Relaxed point defects in Nb2C (P-31m)

Each is one defect in a periodic cell, named by the atoms that it adds and removes. Nearby atoms may have rearranged, and its site needn't be the most stable one. Unless it was free, the lattice is the bulk crystal's, which may come from another functional.

One C vacancy (C17Nb36), relaxed in r2SCAN:
53
Lattice="0 9.4071 0 8.1468 -4.7036 0 0 0 -9.8971" pbc="T T T"
C 2.716 4.704 -9.892
Nb 7.212 -3.084 -8.687
Nb 4.515 -1.587 -8.671
Nb 1.87 0 -8.687
Nb 7.263 0 -8.671
Nb 4.515 1.587 -8.671
Nb 1.795 3.109 -8.669
Nb 7.212 3.084 -8.687
Nb 4.557 4.704 -8.669
Nb 1.795 6.298 -8.669
C 5.442 -3.138 -7.43
C 2.709 -1.56 -7.43
C 8.143 -1.578 -7.43
C 2.709 1.56 -7.43
C 8.143 1.578 -7.43
C 5.442 3.138 -7.43
Nb 6.346 -1.584 -6.176
Nb 3.602 0 -6.176
Nb 0.914 1.583 -6.181
Nb 6.346 1.584 -6.176
Nb 3.635 3.111 -6.184
Nb 0.876 4.704 -6.184
Nb 6.319 4.704 -6.181
Nb 3.635 6.296 -6.184
Nb 0.914 7.824 -6.181
C 2.716 4.704 -4.96
C 0 0 -4.949
C 5.431 0 -4.937
Nb 7.233 -3.12 -3.717
Nb 4.512 -1.593 -3.713
Nb 1.828 0 -3.717
Nb 7.27 0 -3.713
Nb 4.512 1.593 -3.713
Nb 1.801 3.12 -3.721
Nb 7.233 3.12 -3.717
Nb 4.545 4.704 -3.721
Nb 1.801 6.288 -3.721
C 2.705 1.566 -2.467
C 0.004 3.126 -2.467
C 5.438 3.144 -2.467
C 0.004 6.282 -2.467
C 5.438 6.263 -2.467
C 2.705 7.841 -2.467
Nb 6.352 -1.595 -1.228
Nb 3.59 0 -1.228
Nb 0.935 1.619 -1.21
Nb 6.352 1.595 -1.228
Nb 3.632 3.117 -1.226
Nb 0.884 4.704 -1.226
Nb 6.277 4.704 -1.21
Nb 3.632 6.29 -1.226
Nb 0.935 7.788 -1.21
C 5.431 0 -0.005
